Relaxed structures: amorphous SiO2/HfO2 with an oxide layer of 75% Pr and 25% Ta

Each slab has the added oxide between SiO2 below and HfO2 above. Learned potentials melted, quenched and relaxed it. DFT then relaxed only its middle, for up to 12 steps.

A slab (Hf24O110Pr6Si24Ta2), relaxed in r2SCAN:
166
Lattice="10.5 0 0 0 10.5 0 0 0 30" pbc="T T F"
O 7.487 4.775 5.415
O 4.785 4.361 5.524
O 6.222 2.207 5.687
O 9.976 4.324 5.848
O 2.153 3.563 5.884
O 9.567 6.902 5.88
Si 6.265 3.812 5.973
O 1.538 8.068 6.1
O 0.274 1.742 6.173
Si 8.825 5.439 6.177
O 6.051 10.086 6.247
O 8.296 1.01 6.34
O 9.984 9.557 6.269
Si 0.625 3.317 6.418
Si 3.409 4.463 6.407
O 2.889 5.972 6.428
O 4.306 8.141 6.504
Si 10.488 8.053 6.618
Si 6.728 1.001 6.67
Si 9.77 0.587 6.761
Si 2.859 7.511 6.868
Si 5.507 8.925 7.25
O 6.395 3.799 7.593
O 8.242 5.737 7.664
O 6.797 7.999 7.688
O 3.838 4.085 7.941
O 0.604 3.731 7.972
O 6.477 1.127 8.298
O 0.049 7.833 8.269
O 9.853 0.628 8.368
Si 7.15 6.618 8.481
O 2.609 7.785 8.452
Si 5.287 4.387 8.603
O 4.895 9.647 8.568
O 5.663 5.964 8.669
Si 1.297 8.251 9.214
O 1.425 9.861 9.315
Si 5.469 0.382 9.411
Si 0.934 3.536 9.532
Si 0.367 0.532 9.599
O 1.114 1.942 9.785
O 7.865 7.066 9.862
O 2.359 4.174 9.998
O 4.093 0.981 10.11
O 5.456 3.79 10.088
O 10.348 4.173 10.532
O 1.24 7.558 10.643
O 6.366 10.461 10.723
O 10.092 0.187 10.991
Si 7.755 6.69 11.447
Si 2.779 3.999 11.534
O 6.278 5.981 11.497
Si 3.423 0.996 11.616
Si 5.619 4.526 11.564
O 8.716 5.444 11.845
O 1.995 0.286 11.942
O 3.274 2.532 12.033
O 4.058 4.859 11.992
Si 10.297 4.769 12.115
O 5.135 8.499 12.2
Si 5.83 9.958 12.208
Si 1.28 7.463 12.257
Si 0.466 10.365 12.383
O 6.442 3.563 12.53
O 1.524 4.211 12.502
O 7.928 7.83 12.544
O 4.548 0.418 12.628
Pr 8.233 1.889 12.65
O 0.348 6.248 12.672
O 2.805 7.355 12.776
O 0.56 8.805 12.836
O 9.673 3.692 13.173
O 6.928 10.353 13.299
Si 4.288 7.702 13.354
O 9.982 0.465 13.484
O 5.128 6.443 13.947
Pr 7.842 4.933 14.25
Pr 8.555 8.999 14.529
Pr 2.844 3.55 14.598
O 7.767 2.638 14.708
O 4.169 8.562 14.743
O 2.573 1.274 14.894
O 9.1 6.679 15.231
Pr 4.822 0.189 15.627
Hf 5.2 6.906 15.946
O 7.326 0.235 15.952
O 4.582 2.577 15.963
O 6.359 5.194 16.095
O 10.017 1.045 16.17
O 3.785 5.145 16.205
O 6.617 8.228 16.248
O 1.384 3.279 16.316
O 1.156 7.805 16.397
Hf 1.393 1.226 16.479
Hf 8.26 1.913 16.463
O 9.111 4.023 16.921
Hf 9.844 6.99 16.975
O 9.154 8.8 17.012
Ta 5.008 4.01 17.112
O 2.638 10.241 17.237
O 4.003 7.583 17.427
O 6.708 2.983 17.457
Ta 2.395 8.413 17.613
Hf 7.363 9.578 17.768
O 5.46 10.338 17.864
Hf 0.375 3.795 18.003
O 0.753 5.764 18.118
O 8.157 0.946 18.466
O 1.14 1.85 18.463
Hf 7.722 4.472 18.47
O 5.822 5.401 18.494
O 8.581 6.344 18.557
O 4.242 3.485 18.863
O 1.784 7.958 19.295
O 9.275 3.482 19.38
Pr 5.087 1.288 19.582
O 7.683 8.788 19.567
O 1.416 4.018 19.826
O 6.744 3.378 20.087
Hf 1.483 6.065 20.06
Hf 8.371 1.846 20.279
Hf 5.138 4.804 20.292
Hf 1.446 2.103 20.432
Hf 8.32 7.213 20.409
O 3.11 1.163 20.745
O 3.395 5.815 20.722
O 10.218 1.19 20.836
O 6.748 6.079 20.806
O 10.192 6.431 20.825
O 6.823 0.798 20.882
O 1.489 4.577 22.475
O 4.992 4.574 22.473
O 8.486 4.576 22.472
O 1.494 9.827 22.479
O 4.987 9.825 22.473
O 8.488 9.825 22.475
O 1.489 1.855 22.671
O 4.987 1.853 22.672
O 8.489 1.852 22.669
O 1.49 7.105 22.669
O 4.989 7.102 22.667
O 8.49 7.104 22.67
Hf 3.238 0.74 22.961
Hf 6.737 0.741 22.957
Hf 10.239 0.742 22.96
Hf 3.239 5.99 22.956
Hf 6.738 5.99 22.956
Hf 10.239 5.992 22.957
Hf 1.489 3.328 24.059
Hf 4.988 3.328 24.06
Hf 8.488 3.328 24.057
Hf 1.491 8.576 24.061
Hf 4.989 8.577 24.057
Hf 8.489 8.577 24.06
O 3.24 4.623 24.431
O 6.739 4.625 24.433
O 10.236 4.624 24.431
O 3.242 9.872 24.437
O 6.736 9.874 24.432
O 10.238 9.873 24.435
O 3.237 2.181 24.486
O 6.739 2.182 24.482
O 10.238 2.183 24.484
O 3.24 7.429 24.482
O 6.739 7.431 24.481
O 10.24 7.431 24.484

A slab (Hf24O110Pr6Si24Ta2), relaxed in r2SCAN:
166
Lattice="10.5 0 0 0 10.5 0 0 0 30" pbc="T T F"
O 8.751 1.072 5.444
O 0.899 1.515 5.56
O 9.747 3.645 5.651
O 7.981 8.925 5.721
O 6.188 0.344 5.921
O 9.071 6.394 5.928
O 3.649 1.097 5.975
Si 9.928 2.061 6.031
Si 7.746 10.481 6.161
O 7.373 4.471 6.3
Si 8.949 4.845 6.433
Si 2.13 1.106 6.559
Si 8.864 7.868 6.603
O 10.311 8.581 6.682
Si 5.07 1.144 6.774
O 5.533 2.681 6.94
O 1.906 10.106 7.136
Si 6.373 3.944 7.45
O 9.815 1.931 7.66
O 2.064 2.247 7.692
O 8.029 0.079 7.767
O 5.334 5.141 7.791
Si 0.784 9.171 7.819
O 9.45 4.824 7.99
O 8.181 7.773 8.088
O 4.922 0.519 8.274
O 1.421 7.861 8.504
Si 9.256 0.728 8.599
O 7.304 3.575 8.744
O 10.433 10.126 8.831
O 3.167 4.187 8.941
O 5.948 8.471 9.008
Si 4.35 5.271 9.06
O 3.718 6.763 9.139
Si 2.384 2.801 9.156
Si 8.348 4.732 9.213
Si 7.327 7.681 9.415
Si 4.987 9.757 9.357
O 7.459 6.042 9.56
Si 2.619 7.782 9.61
O 3.438 9.222 9.712
O 0.919 2.95 9.875
O 9.124 1.476 10.04
O 3.24 1.946 10.262
O 9.134 4.145 10.459
O 5.137 5.139 10.507
Si 9.967 2.769 10.597
O 5.703 10.463 10.602
O 7.971 8.239 10.803
O 1.882 7.265 10.98
O 4.795 7.554 11.534
O 9.819 6.602 11.687
Si 5.485 6.156 11.763
Si 3.373 2.005 11.879
Si 0.887 6.5 12.091
Si 8.375 7.288 12.11
Si 5.663 0.21 12.187
O 10.154 2.72 12.202
O 7.079 6.253 12.21
O 1.266 4.901 12.274
O 4.001 0.585 12.407
O 6.537 1.546 12.443
O 4.301 3.208 12.403
O 2.011 2.26 12.672
Si 0.901 3.44 12.945
Pr 3.377 8.605 12.958
O 5.871 9.449 13.107
O 4.764 5.621 13.164
O 1.275 7.348 13.398
O 8.616 7.952 13.558
Si 4.636 4.109 13.688
Si 6.847 2.138 13.929
O 6.113 3.629 14.2
O 8.363 2.298 14.272
O 0.753 3.509 14.545
O 5.98 1.14 14.907
O 3.623 4.057 14.966
Pr 6.736 8.417 15.068
O 3.844 8.827 15.058
Pr 0.055 7.928 15.365
O 1.016 10.05 15.357
Pr 10.025 1.373 15.565
O 8.145 10.247 15.862
Ta 2.046 4.173 16.108
O 1.306 5.827 16.062
Pr 3.125 0.06 16.272
O 5.633 6.848 16.477
O 8.609 7.455 16.481
Ta 6.765 0.786 16.675
O 1.41 2.348 16.715
Pr 6.457 4.675 16.666
O 5.557 9.778 16.917
O 8.261 2.149 17.018
O 5.624 2.346 17.147
O 2.674 4.105 17.889
Hf 4.941 7.972 18.016
O 3.065 9.147 18.119
O 7.764 5.521 18.306
O 0.075 8.683 18.254
O 10.476 0.897 18.5
O 3.476 6.643 18.549
Hf 8.781 7.334 18.467
O 5.277 4.551 18.564
O 0.117 6.225 18.61
O 7.005 0.608 18.691
O 3.445 1.343 18.675
O 6.86 8.108 18.736
Hf 1.581 2.351 18.874
Hf 1.699 7.574 18.906
Hf 8.745 2.01 18.96
O 10.16 3.406 19.066
Hf 5.349 2.351 19.196
O 7.256 3.111 19.704
O 4.943 8.948 19.937
Hf 3.596 5.014 19.951
Hf 10.435 9.998 20.027
Hf 6.791 5.051 20.075
O 8.767 8.815 20.1
Hf 3.389 10.242 20.068
Hf 0.119 5.004 20.167
Hf 6.874 9.686 20.155
O 1.86 3.781 20.251
O 1.715 8.951 20.349
O 1.621 0.986 20.506
O 5.218 0.828 20.589
O 8.788 0.831 20.598
O 4.809 3.542 20.636
O 8.712 5.959 20.571
O 5.216 6.215 20.609
O 1.77 6.272 20.552
O 3.439 4.989 22.233
O 6.94 4.99 22.23
O 10.447 4.996 22.235
O 3.44 10.241 22.228
O 6.944 10.239 22.229
O 10.439 10.246 22.23
O 3.442 2.267 22.425
O 6.943 2.266 22.424
O 10.442 2.274 22.421
O 3.442 7.516 22.427
O 6.943 7.516 22.425
O 10.444 7.522 22.424
Hf 1.69 1.155 22.711
Hf 5.191 1.153 22.712
Hf 8.694 1.154 22.714
Hf 1.692 6.403 22.719
Hf 5.192 6.403 22.716
Hf 8.694 6.405 22.715
Hf 3.441 3.738 23.816
Hf 6.943 3.738 23.814
Hf 10.443 3.74 23.816
Hf 3.443 8.989 23.813
Hf 6.944 8.989 23.814
Hf 10.443 8.992 23.814
O 1.69 2.59 24.24
O 5.192 2.59 24.238
O 8.694 2.59 24.242
O 1.692 5.033 24.195
O 5.19 5.031 24.188
O 8.689 5.032 24.186
O 1.692 7.843 24.243
O 5.193 7.841 24.239
O 8.694 7.841 24.241
O 1.69 10.284 24.183
O 5.192 10.282 24.185
O 8.69 10.282 24.189

A slab (Hf24O110Pr6Si24Ta2), relaxed in r2SCAN:
166
Lattice="10.5 0 0 0 10.5 0 0 0 30" pbc="T T F"
O 8.5 3.417 5.059
O 6.526 1.433 5.578
Si 7.221 2.867 5.979
O 3.839 0.305 6.147
O 5.876 3.805 6.192
Si 9.366 3.855 6.449
Si 5.399 0.698 6.544
O 9.153 5.465 6.601
O 0.466 3.497 6.669
O 6.089 9.77 6.812
O 1.533 9.385 6.998
Si 2.679 0.043 7.295
O 8.234 2.994 7.331
O 3.312 3.668 7.292
O 7.688 7.738 7.389
O 1.906 1.447 7.527
Si 4.943 3.433 7.502
Si 1.785 3.06 7.594
O 5.182 1.82 7.734
Si 8.811 6.591 7.722
O 10.291 7.312 7.914
Si 6.584 8.789 7.979
Si 1.046 8.331 8.177
O 2.461 7.602 8.621
O 5.242 8.067 8.602
O 3.459 9.999 8.641
O 5.672 4.279 8.682
O 8.081 5.749 8.919
O 7.314 9.8 9.028
O 1.367 3.552 9.09
Si 3.756 8.474 9.173
O 0.505 9.265 9.391
Si 6.763 5.072 9.567
O 6.069 6.299 10.343
Si 7.605 10.285 10.549
O 8.07 1.327 10.601
Si 0.926 3.519 10.641
O 7.301 3.948 10.578
O 3.896 7.93 10.696
O 9.855 3.177 10.833
Si 0.074 9.174 10.963
O 8.929 9.376 11.074
Si 8.312 2.823 11.178
O 5.116 2.154 11.333
O 1.815 2.312 11.29
O 1.139 5.015 11.277
Si 4.832 6.728 11.32
O 6.122 10.153 11.263
O 0.362 7.702 11.698
O 0.902 10.324 11.778
O 4.194 5.38 11.866
Si 5.11 0.717 12.004
O 3.503 0.31 12.148
Si 1.996 0.976 12.206
Si 0.696 6.162 12.349
O 5.567 7.462 12.584
O 7.886 2.971 12.719
Pr 5.464 3.701 12.864
O 9.853 5.793 13.143
O 1.939 6.35 13.431
O 5.735 0.956 13.543
O 7.752 9.812 13.51
O 1.677 1.533 13.708
Pr 8.712 7.834 13.805
O 2.91 3.888 14.046
O 7.057 5.895 14.039
Si 5.742 6.787 14.028
Si 7.215 0.594 14.316
Si 2.873 5.493 14.434
O 4.475 5.878 14.568
Si 1.846 2.788 14.73
Pr 8.621 3.969 14.69
O 8.428 1.569 14.852
O 5.97 8.06 14.987
O 6.096 3.157 15.231
O 0.522 3.606 15.15
O 9.563 9.13 15.577
O 6.536 0.301 15.868
O 2.962 9.842 15.863
O 2.631 2.214 16.046
O 2.445 5.67 15.993
O 9.245 6.596 15.976
Hf 4.905 9.477 15.997
Ta 5.604 2.291 16.807
Si 9.52 8.019 16.751
O 0.672 0.563 17.023
Pr 8.893 0.562 17
O 8.921 3.829 17.084
Pr 0.328 5.259 17.057
Ta 2.448 0.658 17.177
O 4.577 0.687 17.268
O 4.702 8.182 17.417
O 0.465 7.79 17.528
O 4.647 3.568 17.628
Pr 4.132 5.75 17.646
O 8.257 8.55 17.665
O 7.114 2.08 17.883
O 2.39 1.834 18.909
Hf 8.235 3.508 18.964
O 2.261 4.774 18.971
O 6.705 4.823 18.985
O 2.681 9.825 18.964
O 9.892 2.101 19.121
O 9.991 4.71 19.287
Hf 4.568 8.762 19.347
O 9.771 9.939 19.296
O 6.303 9.956 19.335
O 3.249 7.182 19.502
Hf 0.857 8.491 19.524
O 9.618 7.43 19.58
Hf 1.026 3.15 19.658
O 5.989 7.367 19.703
Hf 7.85 8.45 19.697
O 7.848 1.782 20.486
Hf 2.775 0.66 20.678
O 4.522 1.648 20.68
Hf 6.421 5.631 20.745
Hf 9.675 0.751 20.767
Hf 2.649 5.731 20.78
Hf 6.224 0.726 20.909
Hf 9.724 5.946 20.925
O 1.058 6.967 20.896
O 1.03 1.715 21.076
O 8.121 4.418 21.162
O 4.51 5.018 21.163
O 7.941 6.919 21.15
O 1.08 9.713 21.157
O 4.373 9.665 21.188
O 1.062 4.425 21.267
O 8.049 9.806 21.255
O 2.768 2.738 22.839
O 6.264 2.742 22.841
O 9.77 2.746 22.837
O 2.769 7.99 22.83
O 6.269 7.993 22.834
O 9.768 7.995 22.838
O 2.77 0.017 23.032
O 6.271 0.021 23.027
O 9.77 0.022 23.024
O 2.768 5.264 23.026
O 6.27 5.268 23.029
O 9.768 5.272 23.035
Hf 4.519 4.149 23.32
Hf 1.016 4.153 23.321
Hf 8.02 4.156 23.322
Hf 1.019 9.404 23.316
Hf 4.521 9.403 23.316
Hf 8.02 9.405 23.317
Hf 2.769 1.487 24.423
Hf 6.27 1.487 24.422
Hf 9.771 1.489 24.419
Hf 2.77 6.737 24.413
Hf 6.27 6.74 24.417
Hf 9.77 6.742 24.423
O 1.018 0.339 24.845
O 4.522 0.34 24.844
O 8.02 0.339 24.845
O 1.015 2.781 24.795
O 4.515 2.782 24.799
O 8.021 2.78 24.792
O 1.021 5.591 24.846
O 4.519 5.591 24.84
O 1.021 8.032 24.789
O 4.518 8.032 24.788
O 8.019 8.034 24.79
O 8.017 5.592 24.851

A slab (Hf24O110Pr6Si24Ta2), relaxed in r2SCAN:
166
Lattice="10.5 0 0 0 10.5 0 0 0 29" pbc="T T F"
O 8.848 3.365 5.045
O 1.021 2.878 5.065
O 9.662 0.844 5.196
O 3.728 3.622 5.231
O 8.934 8.699 5.193
O 1.872 5.429 5.252
O 8.555 5.945 5.275
O 5.6 1.878 5.533
O 6.349 4.383 5.527
Si 10.038 2.383 5.585
Si 2.183 3.877 5.661
Si 7.954 4.515 5.791
O 3.03 7.819 5.879
Si 8.817 10.15 5.927
Si 5.149 3.364 5.979
Si 9.135 7.288 5.994
O 4.617 9.996 6.048
O 7.244 10.468 6.044
Si 1.817 6.752 6.207
O 0.26 7.228 6.172
Si 5.798 0.552 6.424
Si 4.233 8.568 6.714
O 5.679 7.827 6.909
O 10.024 2.492 7.213
O 2.139 3.711 7.282
O 8.171 4.303 7.407
O 8.223 7.359 7.353
O 9.385 9.998 7.429
O 4.959 3.397 7.607
O 2.187 6.271 7.719
O 5.723 0.973 8.006
Si 6.803 7.678 8.078
Si 9.48 3.697 8.155
O 3.749 8.803 8.228
O 1.15 9.013 8.226
O 0.044 4.913 8.257
Si 1.66 4.864 8.314
Si 10.202 9.527 8.71
Si 5.293 2.34 8.775
O 6.492 6.321 9.008
O 6.796 8.92 9.071
Si 2.502 9.328 9.073
O 2.479 0.431 9.225
O 6.721 2.61 9.518
O 9.369 3.047 9.586
O 9.724 8.292 9.65
O 10.077 0.374 9.702
O 4.023 2.297 9.791
O 2.236 4.586 9.784
Si 2.741 1.462 10.441
Si 10.058 1.815 10.421
Si 6.146 5.822 10.505
O 4.651 5.199 10.56
O 2.675 8.73 10.56
O 1.143 2.1 10.804
Si 7.394 2.939 10.946
O 7.183 4.575 11.099
Si 3.123 5.021 11.096
Pr 6.429 9.426 11.187
Si 9.502 8.049 11.256
O 8.801 2.088 11.542
O 2.452 6.408 11.603
O 6.183 7.063 11.569
O 8.952 6.651 11.744
O 8.553 9.25 11.782
O 3.171 0.896 11.854
O 6.328 2.101 11.91
Si 2.147 7.95 11.886
O 0.518 8.261 12.004
O 3.072 3.971 12.3
O 2.688 8.408 13.323
Pr 2.333 2.256 13.544
Si 6.149 2.391 13.48
Pr 7.416 6.255 13.486
O 6.281 9.332 13.641
O 6.437 3.962 13.772
O 4.671 2.301 14.108
O 7.169 1.345 14.227
O 0.413 3.593 14.284
O 4.68 5.983 14.438
Pr 0.326 8.54 14.478
O 9.445 6.591 14.567
Si 7.233 10.186 14.63
O 8.817 9.941 14.659
Pr 9.503 1.835 14.932
O 0.942 0.448 15.017
Ta 4.705 4.224 14.965
Pr 4.567 8.326 14.971
O 1.445 6.672 15.433
Hf 10.356 5.115 15.455
O 2.984 3.634 15.56
O 8.634 3.846 15.649
O 6.812 7.186 15.78
O 3.288 10.251 15.812
O 6.644 10.184 16.114
O 5.81 3.971 16.388
Ta 1.819 0.266 16.732
O 0.867 2.149 16.99
O 1.013 8.946 16.966
O 3.743 8.145 17.17
O 8.817 1.696 17.28
O 0.963 5.025 17.262
O 9.029 5.577 17.293
Hf 2.127 6.946 17.256
Hf 7.624 3.631 17.398
O 3.534 5.378 17.461
O 3.237 1.644 17.58
Hf 2.412 3.542 17.619
Hf 7.567 7.02 17.564
O 8.645 8.847 17.574
Hf 7.508 0.179 17.809
O 6.456 2.062 18.123
O 6.73 5.134 18.413
O 5.951 7.398 18.734
O 0.807 0.153 18.757
O 0.814 7.13 18.81
Hf 10.261 1.901 18.868
Hf 4.491 8.755 18.94
Hf 10.2 8.878 18.867
O 5.885 10.257 18.858
Hf 4.692 1.553 18.957
Hf 10.198 5.329 18.953
Hf 4.863 5.511 18.973
O 1 3.505 19.216
O 8.87 3.58 19.211
O 3.913 3.548 19.265
O 8.84 0.109 19.422
O 8.88 7.021 19.442
O 3.489 7.015 19.497
O 3.472 10.458 19.478
O 9.983 1.788 21.05
O 4.736 1.791 21.07
O 4.734 5.289 21.069
O 9.984 5.283 21.054
O 4.737 8.785 21.068
O 9.984 8.789 21.052
O 7.455 5.286 21.247
O 7.455 8.784 21.244
O 2.208 1.787 21.257
O 7.455 1.784 21.253
O 2.209 5.284 21.259
O 2.211 8.789 21.258
Hf 8.572 0.035 21.531
Hf 8.572 3.536 21.532
Hf 8.574 7.035 21.532
Hf 3.324 0.038 21.551
Hf 3.326 3.535 21.555
Hf 3.327 7.037 21.552
Hf 0.731 1.785 22.64
Hf 0.736 5.282 22.642
Hf 5.991 5.285 22.648
Hf 0.735 8.786 22.639
Hf 5.993 8.782 22.647
Hf 5.991 1.783 22.651
O 4.695 0.038 23.023
O 9.939 0.041 23.005
O 4.697 3.539 23.028
O 9.941 3.534 23.007
O 4.695 7.036 23.028
O 9.942 7.036 23.006
O 1.881 0.035 23.072
O 7.139 0.029 23.065
O 1.883 3.532 23.076
O 7.139 3.536 23.065
O 1.882 7.035 23.069
O 7.14 7.035 23.063

A slab (Hf24O110Pr6Si24Ta2), relaxed in r2SCAN:
166
Lattice="10.5 0 0 0 10.5 0 0 0 30" pbc="T T F"
O 0.058 4.29 5.372
O 0.013 8.662 5.364
O 8.322 10.027 5.442
O 9.067 2.102 5.48
O 1.52 6.485 5.614
O 8.272 7.332 5.637
O 2.605 4.09 5.737
O 2.578 8.879 5.703
O 6.614 1.457 5.761
O 8.034 4.657 5.834
Si 9.26 3.594 6.041
Si 9.034 8.709 6.013
Si 8.101 0.973 6.116
Si 1.323 4.971 6.111
Si 1.286 8.006 6.092
O 4.821 10.1 6.127
O 4.25 2.17 6.221
O 4.728 7.453 6.258
Si 5.319 1.043 6.617
Si 3.852 3.66 6.649
O 4.949 4.838 6.559
Si 8.076 6.075 6.641
Si 3.943 8.838 6.554
Si 5.199 6.271 7.264
O 6.773 6.34 7.525
O 9.126 8.83 7.638
O 8.233 0.871 7.739
O 9.481 3.463 7.658
O 1.112 4.947 7.739
O 9.29 6.03 7.722
O 1.049 8.034 7.705
O 3.565 8.89 8.133
O 5.707 0.946 8.207
O 3.523 3.583 8.209
Si 10.117 4.784 8.362
Si 10.39 8.672 8.64
O 4.507 6.543 8.711
Si 7.152 0.854 8.958
O 1.491 1.993 8.986
O 0.319 10.125 9.165
Si 3.838 7.898 9.412
Si 2.765 2.965 9.465
O 7.651 2.065 9.896
O 9.929 4.666 9.948
O 10.25 7.671 9.915
Si 0.922 0.842 10.028
O 7.149 10.072 9.982
O 7.285 5.099 10.074
O 2.402 7.696 10.142
O 3.909 2.112 10.219
O 4.969 8.301 10.441
O 2.257 4.102 10.501
Pr 6.995 7.291 10.556
O 2.213 0.342 10.907
O 10.114 1.396 10.891
Si 8.592 4.815 10.929
Si 1.037 7.561 10.984
Si 8.612 1.926 11.202
Si 3.635 1.072 11.428
O 5.081 0.293 11.58
Si 6.603 10.296 11.559
O 1.152 6.131 11.751
O 8.622 3.416 11.856
O 8.722 6.07 11.94
Si 2.12 4.783 11.96
O 0.666 8.714 12.034
O 7.675 0.967 12.204
O 7.02 8.963 12.335
O 3.539 5.293 12.543
O 3.317 1.737 12.814
O 1.282 3.949 13.058
Si 0.772 9.217 13.6
O 5.894 4.944 13.715
O 0.534 0.283 13.836
Pr 10.157 5.567 13.807
Si 4.383 5.357 13.953
O 2.311 8.783 14
O 10.151 8.342 14.424
Pr 1.942 2.013 14.476
Pr 7.149 3.13 14.485
Pr 7.675 9.533 14.644
O 4.06 6.784 14.753
O 9.078 4.046 14.88
O 5.343 9.422 14.9
O 4.904 2.048 15.086
O 3.622 4.373 15.084
Ta 3.65 8.948 15.348
O 1.151 6.058 15.553
O 7.611 0.946 15.947
O 2.781 10.43 16.097
O 8.145 8.172 16.322
Hf 2.921 5.989 16.381
Ta 4.528 2.999 16.552
O 6.226 3.911 16.593
Pr 10.349 7.645 16.759
O 2.635 2.36 16.855
O 3.363 7.913 16.962
O 3.575 4.548 17.621
O 5.948 6.275 17.815
Hf 7.233 0.905 17.881
O 5.293 1.882 18.031
Hf 2.185 0.664 18.116
O 8.538 5.918 18.118
O 1.686 6.364 18.121
Hf 7.224 7.715 18.103
O 0.976 9.361 18.063
O 6.312 9.601 18.069
O 8.003 2.823 18.309
O 0.658 2.104 18.352
Hf 6.927 4.661 18.425
Hf 1.966 3.821 18.671
O 3.61 9.859 18.742
O 9.009 0.476 18.913
Hf 2.442 8.088 18.989
O 9.216 8.057 18.974
O 0.049 4.397 19.267
O 3.032 2.135 19.446
Hf 9.579 2.594 19.477
Hf 9.644 6.167 19.915
Hf 10.162 9.628 19.901
O 5.741 3.938 19.953
O 6.536 7.885 19.965
Hf 5.259 9.365 19.961
O 6.405 0.802 20.094
Hf 4.916 2.187 20.074
O 1.326 0.232 20.178
O 2.671 4.616 20.271
O 0.855 7.851 20.331
O 8.131 4.739 20.374
O 3.575 8.073 20.615
O 8.758 2.015 21.255
O 4.135 0.311 21.382
O 0.791 2.548 21.425
O 0.48 5.741 21.593
O 8.803 6.871 21.646
O 8.976 9.701 21.702
O 5.387 6.085 21.762
O 6.291 9.459 21.843
Hf 2.18 0.908 22.043
Hf 1.894 4.254 22.008
Hf 6.878 4.566 22.029
Hf 7.32 0.805 22.111
O 6.184 2.644 22.183
Hf 1.786 7.515 22.265
O 1.328 9.484 22.379
O 3.207 2.804 22.535
Hf 7.458 7.988 22.791
Hf 9.878 2.49 22.953
O 2.822 5.71 23.014
O 8.511 3.985 23.075
Hf 9.666 5.798 23.171
Hf 4.666 9.625 23.246
Hf 10.051 9.768 23.412
O 7.388 6.061 23.477
O 3.369 8.038 23.472
O 8.7 0.946 23.619
O 0.699 1.04 23.564
Hf 4.793 2.395 23.616
O 0.474 4.178 23.596
Hf 4.676 6.298 23.577
O 5.984 0.706 23.737
O 0.25 7.458 23.657
O 3.471 0.687 23.776
O 5.755 8.011 24.01
O 5.124 4.345 24.091
O 8.517 8.746 24.183
